Relaxed structures from a DFT study of a neutral Al atom on Ge's site in H-covered Ge(110)

They can include metastable forms and reference structures, such as a clean host or a free molecule. Learned potentials proposed many of the starting structures, and made any amorphous part.

A slab (AlGe107H24), relaxed in r2SCAN+rVV10 with the first 24 atoms held:
132
Lattice="12.0007 0 0 0 11.3144 0 0 0 32.5" pbc="T T F"
H 0 0.889 6
H 4 0.889 6
H 8.001 0.889 6
H 2 3.354 6
H 6 3.354 6
H 10.001 3.354 6
H 0 6.546 6
H 4 6.546 6
H 8.001 6.546 6
H 2 9.011 6
H 6 9.011 6
H 10.001 9.011 6
Ge 0 0 7.257
Ge 4 0 7.257
Ge 8.001 0 7.257
Ge 2 4.243 7.257
Ge 6 4.243 7.257
Ge 10.001 4.243 7.257
Ge 0 5.657 7.257
Ge 4 5.657 7.257
Ge 8.001 5.657 7.257
Ge 2 9.9 7.257
Ge 6 9.9 7.257
Ge 10.001 9.9 7.257
Ge 0 1.414 9.238
Ge 4 1.414 9.238
Ge 8 1.415 9.238
Ge 2.001 2.829 9.238
Ge 6.001 2.829 9.239
Ge 10.002 2.828 9.238
Ge 0 7.072 9.238
Ge 4 7.071 9.239
Ge 8 7.072 9.238
Ge 2.002 8.486 9.238
Ge 6.001 8.485 9.237
Ge 10.002 8.486 9.238
Ge 0.002 0.002 11.233
Ge 4.003 0.003 11.233
Ge 8.002 0.003 11.233
Ge 1.999 4.241 11.234
Ge 5.999 4.241 11.235
Ge 9.999 4.241 11.232
Ge 0.002 5.66 11.233
Ge 4.002 5.66 11.236
Ge 8.003 5.66 11.233
Ge 1.999 9.898 11.232
Ge 5.999 9.898 11.232
Ge 9.999 9.898 11.233
Ge 3.999 1.411 13.234
Ge 7.998 1.411 13.234
Ge 11.999 1.412 13.234
Ge 2.004 2.832 13.237
Ge 6.004 2.833 13.238
Ge 10.004 2.832 13.234
Ge 3.998 7.067 13.24
Ge 7.998 7.068 13.234
Ge 11.999 7.068 13.234
Ge 2.004 8.489 13.234
Ge 6.003 8.489 13.234
Ge 10.004 8.49 13.235
Ge 0.006 0.005 15.238
Ge 4.005 0.005 15.239
Ge 8.004 0.005 15.238
Ge 1.998 4.238 15.243
Ge 5.997 4.238 15.244
Ge 9.998 4.24 15.236
Ge 0.006 5.661 15.238
Ge 4.005 5.663 15.249
Ge 8.004 5.662 15.238
Ge 1.998 9.897 15.237
Ge 5.997 9.896 15.237
Ge 9.998 9.898 15.238
Ge -0.001 1.412 17.241
Ge 3.997 1.412 17.242
Ge 7.995 1.412 17.241
Ge 10.006 2.833 17.239
Ge 0 7.068 17.241
Ge 7.995 7.068 17.242
Ge 2.01 8.491 17.24
Ge 6.002 8.491 17.241
Ge 10.007 8.488 17.239
Ge 2.008 2.837 17.253
Ge 6.003 2.838 17.254
Ge 3.997 7.062 17.259
Ge 0.009 0 19.239
Ge 4.007 0.011 19.247
Ge 8.005 0 19.239
Ge 9.998 4.243 19.238
Ge 0.012 5.661 19.243
Ge 8.001 5.661 19.242
Ge 2.001 9.894 19.244
Ge 5.994 9.894 19.245
Ge 9.998 9.893 19.242
Ge 2.009 4.244 19.258
Ge 5.986 4.245 19.259
Ge 4.007 5.689 19.29
Ge 0.009 1.423 21.223
Ge 4.001 1.44 21.232
Ge 7.989 1.422 21.223
Ge 10.007 2.826 21.228
Ge 0.012 7.067 21.242
Ge 7.986 7.065 21.241
Ge 2.041 8.464 21.224
Ge 5.973 8.464 21.225
Ge 10.006 8.468 21.228
Ge 2.003 2.862 21.275
Ge 6.013 2.864 21.278
Ge 3.998 6.997 21.362
Ge 10.002 4.269 23.183
Ge 0.017 5.608 23.193
Ge 7.991 5.607 23.193
Ge 2.003 9.913 23.184
Ge 6.001 9.912 23.185
Ge 10.003 9.915 23.186
Ge 0.006 11.297 23.186
Ge 4.005 11.302 23.19
Ge 8.003 11.297 23.185
Ge 2.016 4.235 23.294
Ge 5.986 4.231 23.301
Al 4.007 5.694 23.511
H 4.002 0.879 24.445
H 8.01 0.872 24.441
H 11.991 0.873 24.441
H 1.713 3.208 24.408
H 6.312 3.201 24.405
H 10.008 3.354 24.423
H 8.045 6.538 24.421
H 11.953 6.537 24.422
H 2.003 9.027 24.441
H 6.009 9.026 24.442
H 10.007 9.026 24.443
H 3.999 6.681 24.764

A slab (AlGe107H24), relaxed in r2SCAN+rVV10 with the first 24 atoms held:
132
Lattice="12.0007 0 0 0 11.3144 0 0 0 32.5" pbc="T T F"
H 0 0.889 6
H 4 0.889 6
H 8.001 0.889 6
H 2 3.354 6
H 6 3.354 6
H 10.001 3.354 6
H 0 6.546 6
H 4 6.546 6
H 8.001 6.546 6
H 2 9.011 6
H 6 9.011 6
H 10.001 9.011 6
Ge 0 0 7.257
Ge 4 0 7.257
Ge 8.001 0 7.257
Ge 2 4.243 7.257
Ge 6 4.243 7.257
Ge 10.001 4.243 7.257
Ge 0 5.657 7.257
Ge 4 5.657 7.257
Ge 8.001 5.657 7.257
Ge 2 9.9 7.257
Ge 6 9.9 7.257
Ge 10.001 9.9 7.257
Ge -0.001 1.414 9.238
Ge 3.999 1.414 9.238
Ge 8 1.415 9.237
Ge 2.001 2.828 9.237
Ge 6.001 2.828 9.237
Ge 10.002 2.828 9.238
Ge 0 7.071 9.238
Ge 3.999 7.071 9.238
Ge 8 7.071 9.238
Ge 2.001 8.486 9.239
Ge 6.001 8.485 9.238
Ge 10.002 8.485 9.238
Ge 0.001 0.001 11.233
Ge 4.002 0.002 11.233
Ge 8.002 0.002 11.232
Ge 1.999 4.24 11.233
Ge 5.998 4.24 11.233
Ge 9.999 4.24 11.233
Ge 0.002 5.659 11.234
Ge 4.001 5.659 11.233
Ge 8.002 5.659 11.233
Ge 1.999 9.897 11.236
Ge 5.999 9.898 11.234
Ge 9.999 9.897 11.234
Ge 3.997 1.41 13.235
Ge 7.998 1.41 13.233
Ge 11.998 1.409 13.234
Ge 2.002 2.831 13.234
Ge 6.002 2.831 13.233
Ge 10.003 2.831 13.234
Ge -0.001 7.067 13.236
Ge 3.997 7.066 13.236
Ge 7.995 7.068 13.235
Ge 2.003 8.49 13.239
Ge 6.001 8.49 13.237
Ge 10.003 8.485 13.234
Ge 0.002 -0.001 15.235
Ge 4.003 0.003 15.238
Ge 1.998 4.237 15.238
Ge 5.994 4.237 15.238
Ge 9.996 4.244 15.233
Ge 0.005 5.661 15.241
Ge 4.003 5.664 15.242
Ge 8 5.662 15.239
Ge 1.998 9.893 15.249
Ge 5.994 9.893 15.245
Ge 9.997 9.891 15.237
Ge 8.005 11.313 15.233
Ge 3.995 1.408 17.242
Ge 8.002 1.409 17.232
Ge 11.988 1.412 17.234
Ge 1.998 2.827 17.239
Ge 6.009 2.824 17.237
Ge 10.003 2.843 17.237
Ge 0 7.07 17.244
Ge 7.988 7.07 17.244
Ge 10.003 8.485 17.241
Ge 3.994 7.043 17.266
Ge 2.012 8.487 17.256
Ge 5.993 8.488 17.251
Ge -0.001 0.004 19.23
Ge 8.005 0.002 19.231
Ge 2.011 4.246 19.228
Ge 5.977 4.243 19.224
Ge 9.995 4.262 19.233
Ge 7.99 5.668 19.249
Ge 9.994 9.889 19.245
Ge 4 11.306 19.237
Ge 0.015 5.67 19.252
Ge 4.006 5.679 19.296
Ge 1.983 9.891 19.266
Ge 6.002 9.891 19.261
Ge 3.995 1.415 21.221
Ge 7.997 1.424 21.216
Ge 11.991 1.425 21.216
Ge 2.001 2.835 21.223
Ge 6 2.835 21.222
Ge 10 2.844 21.219
Ge 0.011 7.094 21.247
Ge 7.981 7.092 21.245
Ge 10.002 8.473 21.242
Ge 2.019 8.494 21.265
Ge 5.987 8.492 21.257
Al 3.993 7.046 21.354
Ge 3.997 0.001 23.204
Ge 8.012 0.023 23.205
Ge 11.981 0.029 23.208
Ge 1.998 4.197 23.244
Ge 5.997 4.195 23.243
Ge 9.998 4.27 23.192
Ge 0.02 5.624 23.195
Ge 7.978 5.624 23.195
Ge 9.996 9.934 23.193
Ge 1.968 9.959 23.205
Ge 6.017 9.953 23.201
Ge 4.001 5.579 23.332
H 3.999 0.925 24.436
H 8.057 0.94 24.441
H 11.922 0.951 24.44
H 1.844 3.229 24.434
H 6.158 3.227 24.432
H 10.001 3.355 24.431
H 0.001 6.514 24.454
H 7.99 6.515 24.453
H 1.968 9.078 24.47
H 6.025 9.072 24.466
H 10.001 9.051 24.456
H 3.996 6.246 24.721

A slab (AlGe107H24), relaxed in r2SCAN+rVV10 with the first 24 atoms held:
132
Lattice="12.0007 0 0 0 11.3144 0 0 0 32.5" pbc="T T F"
H 0 0.889 6
H 4 0.889 6
H 8.001 0.889 6
H 2 3.354 6
H 6 3.354 6
H 10.001 3.354 6
H 0 6.546 6
H 4 6.546 6
H 8.001 6.546 6
H 2 9.011 6
H 6 9.011 6
H 10.001 9.011 6
Ge 0 0 7.257
Ge 4 0 7.257
Ge 8.001 0 7.257
Ge 2 4.243 7.257
Ge 6 4.243 7.257
Ge 10.001 4.243 7.257
Ge 0 5.657 7.257
Ge 4 5.657 7.257
Ge 8.001 5.657 7.257
Ge 2 9.9 7.257
Ge 6 9.9 7.257
Ge 10.001 9.9 7.257
Ge -0.001 1.414 9.238
Ge 4 1.414 9.239
Ge 8 1.414 9.238
Ge 2.001 2.827 9.238
Ge 6.002 2.828 9.239
Ge 10.002 2.829 9.239
Ge 0 7.072 9.238
Ge 4 7.073 9.234
Ge 7.999 7.072 9.239
Ge 2.001 8.487 9.238
Ge 6.002 8.487 9.238
Ge 10.002 8.486 9.238
Ge 0.001 0.003 11.234
Ge 4.003 0.002 11.236
Ge 8.003 0.003 11.234
Ge 2 4.239 11.233
Ge 5.998 4.239 11.235
Ge 9.999 4.244 11.232
Ge 0.005 5.659 11.233
Ge 4.002 5.66 11.225
Ge 8 5.66 11.234
Ge 1.998 9.898 11.235
Ge 6 9.898 11.235
Ge 9.999 9.897 11.235
Ge 3.998 1.413 13.237
Ge 8 1.416 13.234
Ge 11.995 1.417 13.232
Ge 2.004 2.835 13.239
Ge 6.003 2.836 13.242
Ge 10.003 2.838 13.234
Ge 0.001 7.064 13.237
Ge 3.998 7.064 13.224
Ge 7.996 7.065 13.238
Ge 2.005 8.489 13.237
Ge 6.002 8.488 13.237
Ge 10.005 8.481 13.232
Ge 4.005 0.005 15.241
Ge 8.014 0 15.23
Ge 11.996 0.003 15.229
Ge 2.006 4.239 15.246
Ge 5.99 4.24 15.249
Ge 9.998 4.241 15.242
Ge 0.009 5.658 15.244
Ge 4.005 5.683 15.239
Ge 8 5.659 15.244
Ge 1.989 9.907 15.235
Ge 6.004 9.903 15.237
Ge 9.998 9.885 15.235
Ge 4 1.417 17.242
Ge 8.001 1.398 17.235
Ge 11.995 1.401 17.236
Ge 10.006 2.829 17.245
Ge 0.007 7.068 17.248
Ge 3.993 7.064 17.249
Ge 7.986 7.067 17.249
Ge 2.018 8.493 17.227
Ge 5.989 8.49 17.23
Ge 10.004 8.478 17.242
Ge 1.994 2.828 17.252
Ge 6.022 2.827 17.255
Ge 4.005 0.002 19.242
Ge 2.005 4.238 19.239
Ge 5.984 4.237 19.241
Ge 9.996 4.252 19.238
Ge 0.014 5.641 19.241
Ge 7.993 5.639 19.241
Ge 2.004 9.883 19.249
Ge 5.992 9.883 19.249
Ge 9.999 9.89 19.242
Ge 0.01 11.309 19.244
Ge 8.002 11.308 19.244
Al 4.005 5.671 19.265
Ge 4.002 1.423 21.232
Ge 8.006 1.401 21.246
Ge 11.995 1.405 21.243
Ge 1.992 2.826 21.224
Ge 6.022 2.824 21.224
Ge 10.004 2.828 21.227
Ge 0.012 7.07 21.231
Ge 7.986 7.07 21.23
Ge 10.004 8.471 21.234
Ge 3.996 7.067 21.274
Ge 2.018 8.496 21.271
Ge 5.988 8.493 21.269
Ge 4.003 0.002 23.211
Ge 2.01 4.251 23.205
Ge 5.995 4.251 23.204
Ge 10.002 4.259 23.198
Ge 0.008 5.635 23.2
Ge 7.998 5.636 23.2
Ge 1.99 9.943 23.227
Ge 6.01 9.939 23.225
Ge 10.003 9.895 23.212
Ge 8.022 11.3 23.225
Ge 11.984 11.307 23.224
Ge 4.004 5.656 23.255
H 10.004 3.359 24.45
H 4.002 0.911 24.455
H 8.052 0.894 24.469
H 11.946 0.901 24.467
H 1.983 3.349 24.454
H 6.026 3.351 24.455
H 8.005 6.531 24.455
H 11.998 6.53 24.455
H 2 9.048 24.481
H 6.003 9.044 24.48
H 10.01 8.995 24.462
H 4.002 6.451 24.576

A slab (AlGe107H24), relaxed in r2SCAN+rVV10 with the first 24 atoms held:
132
Lattice="12.0007 0 0 0 11.3144 0 0 0 32.5" pbc="T T F"
H 0 0.889 6
H 4 0.889 6
H 8.001 0.889 6
H 2 3.354 6
H 6 3.354 6
H 10.001 3.354 6
H 0 6.546 6
H 4 6.546 6
H 8.001 6.546 6
H 2 9.011 6
H 6 9.011 6
H 10.001 9.011 6
Ge 0 0 7.257
Ge 4 0 7.257
Ge 8.001 0 7.257
Ge 2 4.243 7.257
Ge 6 4.243 7.257
Ge 10.001 4.243 7.257
Ge 0 5.657 7.257
Ge 4 5.657 7.257
Ge 8.001 5.657 7.257
Ge 2 9.9 7.257
Ge 6 9.9 7.257
Ge 10.001 9.9 7.257
Ge 3.999 1.414 9.24
Ge 8 1.414 9.239
Ge 11.999 1.414 9.239
Ge 2 2.829 9.239
Ge 6.002 2.829 9.239
Ge 10.002 2.83 9.24
Ge 0 7.071 9.239
Ge 3.999 7.073 9.231
Ge 7.997 7.072 9.238
Ge 2.001 8.488 9.239
Ge 6.001 8.488 9.239
Ge 10.002 8.483 9.237
Ge 4.002 0.001 11.237
Ge 2 4.242 11.235
Ge 5.996 4.241 11.235
Ge 9.998 4.25 11.231
Ge 0.004 5.664 11.237
Ge 4.002 5.665 11.222
Ge 7.999 5.665 11.236
Ge 1.998 9.894 11.241
Ge 5.998 9.895 11.24
Ge 9.999 9.891 11.233
Ge 0 11.313 11.232
Ge 8.006 11.311 11.232
Ge 3.997 1.411 13.239
Ge 8.006 1.413 13.227
Ge 11.987 1.417 13.227
Ge 1.996 2.826 13.234
Ge 6.011 2.823 13.232
Ge 10.003 2.846 13.234
Ge 3.996 7.047 13.233
Ge 0.001 7.071 13.242
Ge 7.993 7.071 13.242
Ge 2.011 8.489 13.246
Ge 5.995 8.489 13.244
Ge 10.003 8.488 13.24
Ge -0.001 0.018 15.231
Ge 8.007 0.015 15.233
Ge 2.011 4.241 15.226
Ge 5.983 4.237 15.223
Ge 9.998 4.253 15.241
Ge 0.014 5.664 15.248
Ge 4.008 5.667 15.242
Ge 7.995 5.662 15.247
Ge 9.996 9.902 15.242
Ge 4.001 11.312 15.24
Ge 1.979 9.904 15.252
Ge 6.007 9.902 15.25
Ge -0.001 1.42 17.243
Ge 3.996 1.413 17.241
Ge 7.991 1.42 17.243
Ge 2.008 2.845 17.244
Ge 5.998 2.844 17.243
Ge 10.004 2.838 17.243
Ge 0.006 7.095 17.241
Al 3.996 7.066 17.25
Ge 7.989 7.093 17.24
Ge 2.016 8.495 17.241
Ge 5.999 8.494 17.241
Ge 10.006 8.483 17.241
Ge 4 -0.001 19.241
Ge 9.998 4.252 19.242
Ge 0.014 5.662 19.232
Ge 7.993 5.661 19.232
Ge 1.98 9.904 19.231
Ge 6.007 9.902 19.231
Ge 9.997 9.903 19.237
Ge 8.006 0.015 19.251
Ge 11.999 0.018 19.254
Ge 2.013 4.239 19.262
Ge 5.983 4.237 19.263
Ge 4.006 5.668 19.255
Ge 3.998 1.414 21.237
Ge 1.993 2.823 21.248
Ge 6.011 2.821 21.248
Ge 10.001 2.845 21.245
Ge 0.003 7.073 21.229
Ge 7.993 7.074 21.228
Ge 2.009 8.487 21.23
Ge 5.993 8.487 21.231
Ge 10.002 8.484 21.23
Ge 8.009 1.413 21.254
Ge 11.987 1.417 21.255
Ge 3.998 7.049 21.263
Ge 1.998 4.257 23.22
Ge 6.001 4.256 23.219
Ge 9.998 4.275 23.215
Ge 4.001 5.643 23.249
Ge 0.004 5.651 23.207
Ge 7.996 5.653 23.207
Ge 1.998 9.911 23.206
Ge 6 9.912 23.206
Ge 10.001 9.898 23.212
Ge 4 11.295 23.207
Ge 8.007 11.288 23.217
Ge 11.995 11.291 23.218
H 3.998 0.874 24.463
H 8.009 0.864 24.475
H 11.989 0.865 24.477
H 1.978 3.364 24.476
H 6.027 3.365 24.476
H 10.001 3.379 24.469
H 0.005 6.55 24.459
H 4.001 6.498 24.531
H 7.991 6.553 24.458
H 2.001 9.018 24.462
H 5.999 9.018 24.461
H 10.003 8.997 24.462

A slab (AlGe107H24), relaxed in r2SCAN+rVV10 with the first 24 atoms held:
132
Lattice="12.0007 0 0 0 11.3144 0 0 0 32.5" pbc="T T F"
H 0 0.889 6
H 4 0.889 6
H 8.001 0.889 6
H 2 3.354 6
H 6 3.354 6
H 10.001 3.354 6
H 0 6.546 6
H 4 6.546 6
H 8.001 6.546 6
H 2 9.011 6
H 6 9.011 6
H 10.001 9.011 6
Ge 0 0 7.257
Ge 4 0 7.257
Ge 8.001 0 7.257
Ge 2 4.243 7.257
Ge 6 4.243 7.257
Ge 10.001 4.243 7.257
Ge 0 5.657 7.257
Ge 4 5.657 7.257
Ge 8.001 5.657 7.257
Ge 2 9.9 7.257
Ge 6 9.9 7.257
Ge 10.001 9.9 7.257
Ge 3.999 1.414 9.24
Ge 8.006 1.416 9.233
Ge 11.991 1.419 9.233
Ge 1.995 2.824 9.236
Ge 6.01 2.822 9.235
Ge 10.002 2.839 9.24
Ge 0.003 7.074 9.241
Ge 3.998 7.053 9.239
Ge 7.995 7.074 9.241
Ge 2.008 8.488 9.243
Ge 5.994 8.488 9.243
Ge 10.002 8.486 9.24
Ge -0.001 0.015 11.227
Ge 8.006 0.013 11.229
Ge 2.014 4.243 11.218
Ge 5.983 4.241 11.217
Ge 9.999 4.256 11.236
Ge 0.015 5.665 11.241
Ge 4.006 5.67 11.242
Ge 7.993 5.664 11.24
Ge 1.982 9.902 11.245
Ge 6.009 9.902 11.244
Ge 9.998 9.901 11.237
Ge 4.001 11.311 11.234
Ge 0 1.422 13.235
Ge 3.997 1.414 13.233
Ge 7.993 1.421 13.236
Ge 2.008 2.846 13.235
Ge 5.999 2.845 13.235
Ge 10.004 2.84 13.235
Ge 0.007 7.096 13.234
Al 3.997 7.068 13.243
Ge 7.99 7.094 13.234
Ge 2.015 8.495 13.236
Ge 5.999 8.496 13.237
Ge 10.005 8.484 13.235
Ge -0.001 0.02 15.247
Ge 4.001 0 15.235
Ge 8.007 0.017 15.246
Ge 9.999 4.254 15.237
Ge 0.015 5.665 15.228
Ge 4.007 5.668 15.246
Ge 7.994 5.664 15.229
Ge 1.98 9.906 15.225
Ge 6.009 9.905 15.227
Ge 9.997 9.904 15.233
Ge 2.012 4.241 15.254
Ge 5.985 4.238 15.256
Ge 3.997 1.412 17.236
Ge 1.996 2.828 17.246
Ge 6.011 2.825 17.247
Ge 10.003 2.848 17.245
Ge 0.003 7.073 17.234
Ge 7.994 7.073 17.233
Ge 2.011 8.492 17.231
Ge 5.995 8.492 17.233
Ge 10.003 8.49 17.236
Ge 8.008 1.415 17.252
Ge 11.989 1.418 17.252
Ge 3.998 7.05 17.253
Ge 0 0 19.246
Ge 4.002 0.004 19.239
Ge 8.006 -0.001 19.247
Ge 2.001 4.244 19.244
Ge 5.997 4.244 19.243
Ge 9.998 4.253 19.245
Ge 0.005 5.667 19.239
Ge 7.999 5.668 19.24
Ge 2 9.895 19.238
Ge 5.998 9.896 19.238
Ge 10 9.892 19.244
Ge 4.003 5.67 19.266
Ge 4 1.417 21.236
Ge 8.001 1.416 21.24
Ge 11.999 1.416 21.241
Ge 2.001 2.832 21.24
Ge 6.003 2.832 21.239
Ge 10.002 2.834 21.237
Ge 0.002 7.072 21.241
Ge 7.997 7.074 21.24
Ge 2.003 8.491 21.243
Ge 6.001 8.492 21.243
Ge 10.003 8.485 21.242
Ge 4 7.073 21.264
Ge 2.001 4.256 23.218
Ge 6.002 4.256 23.217
Ge 10.001 4.26 23.212
Ge 0.002 5.642 23.213
Ge 4.002 5.64 23.234
Ge 8.001 5.643 23.212
Ge 1.999 9.922 23.215
Ge 6.001 9.923 23.214
Ge 10.001 9.916 23.214
Ge 4.001 11.305 23.211
Ge 8.004 11.304 23.214
Ge 11.999 11.305 23.216
H 3.999 0.887 24.465
H 8.007 0.883 24.47
H 11.995 0.884 24.471
H 1.994 3.359 24.471
H 6.012 3.36 24.47
H 10.003 3.365 24.467
H 0 6.537 24.467
H 4.002 6.518 24.5
H 8.002 6.538 24.467
H 2.002 9.028 24.47
H 6 9.029 24.47
H 10.002 9.024 24.47

A slab (AlGe107H23), relaxed in r2SCAN+rVV10 with the first 24 atoms held:
131
Lattice="12.0007 0 0 0 11.3144 0 0 0 32.5" pbc="T T F"
H 0 0.889 6
H 4 0.889 6
H 8.001 0.889 6
H 2 3.354 6
H 6 3.354 6
H 10.001 3.354 6
H 0 6.546 6
H 4 6.546 6
H 8.001 6.546 6
H 2 9.011 6
H 6 9.011 6
H 10.001 9.011 6
Ge 0 0 7.257
Ge 4 0 7.257
Ge 8.001 0 7.257
Ge 2 4.243 7.257
Ge 6 4.243 7.257
Ge 10.001 4.243 7.257
Ge 0 5.657 7.257
Ge 4 5.657 7.257
Ge 8.001 5.657 7.257
Ge 2 9.9 7.257
Ge 6 9.9 7.257
Ge 10.001 9.9 7.257
Ge 0 1.416 9.237
Ge 4 1.416 9.237
Ge 8 1.415 9.237
Ge 2 2.827 9.237
Ge 6 2.827 9.237
Ge 10.001 2.827 9.236
Ge 0 7.072 9.237
Ge 4 7.072 9.237
Ge 8 7.072 9.237
Ge 2 8.484 9.236
Ge 6 8.484 9.236
Ge 10.001 8.484 9.237
Ge 0 0 11.229
Ge 4 0 11.23
Ge 8 -0.001 11.229
Ge 2 4.242 11.232
Ge 6 4.242 11.232
Ge 10.001 4.242 11.229
Ge 0 5.657 11.23
Ge 4 5.657 11.23
Ge 8 5.657 11.23
Ge 2 9.899 11.229
Ge 6 9.899 11.229
Ge 10.001 9.899 11.23
Ge 0 1.413 13.228
Ge 4 1.412 13.229
Ge 8 1.413 13.228
Ge 2.001 2.828 13.231
Ge 6 2.827 13.231
Ge 10 2.828 13.227
Ge 0 7.071 13.228
Ge 4 7.07 13.228
Ge 8 7.071 13.228
Ge 2 8.486 13.227
Ge 6 8.486 13.227
Ge 10.001 8.486 13.228
Ge 0.001 0.001 15.227
Ge 4 0 15.229
Ge 7.999 0 15.227
Ge 2.001 4.24 15.233
Ge 5.999 4.24 15.232
Ge 10 4.243 15.225
Ge 0.001 5.656 15.226
Ge 4 5.655 15.228
Ge 7.999 5.656 15.226
Ge 2 9.899 15.225
Ge 6 9.899 15.226
Ge 10 9.9 15.228
Ge -0.001 1.416 17.226
Ge 4 1.414 17.23
Ge 8.001 1.416 17.225
Ge 2.002 2.831 17.238
Ge 5.998 2.831 17.238
Ge 10 2.83 17.223
Ge 0.002 7.068 17.225
Ge 4 7.07 17.226
Ge 7.998 7.068 17.225
Ge 2.001 8.486 17.224
Ge 5.999 8.486 17.224
Ge 10 8.478 17.222
Ge 4 0.008 19.232
Ge 2.003 4.246 19.241
Ge 5.997 4.246 19.241
Ge 10 4.239 19.223
Ge -0.001 5.655 19.224
Ge 4 5.673 19.241
Ge 8 5.655 19.224
Ge 1.999 9.903 19.218
Ge 6.001 9.904 19.218
Ge 10 9.886 19.22
Ge 8.004 11.307 19.215
Ge 11.996 11.308 19.215
Ge 4 1.43 21.228
Ge 8.008 1.397 21.211
Ge 11.993 1.397 21.212
Ge 1.982 2.828 21.238
Ge 6.019 2.828 21.238
Ge 10 2.819 21.214
Ge 0.004 7.066 21.219
Ge 7.996 7.066 21.219
Ge 1.996 8.492 21.209
Ge 6.004 8.492 21.208
Ge 10.001 8.475 21.219
Ge 4 7.095 21.263
Al 4 5.373 23
Ge 10.001 4.252 23.18
Ge 8.025 5.634 23.189
Ge 11.976 5.633 23.189
Ge 2 9.916 23.183
Ge 6 9.916 23.183
Ge 10 9.903 23.192
Ge 4 11.301 23.189
Ge 8.005 11.292 23.192
Ge 11.996 11.292 23.193
Ge 1.914 4.196 23.29
Ge 6.087 4.197 23.289
H 8.012 0.876 24.443
H 11.989 0.876 24.444
H 10.002 3.361 24.437
H 8.048 6.532 24.442
H 11.955 6.531 24.442
H 2.012 9.003 24.427
H 5.989 9.004 24.427
H 10 9.01 24.447
H 4 0.873 24.45
H 1.76 3.201 24.453
H 6.242 3.202 24.452
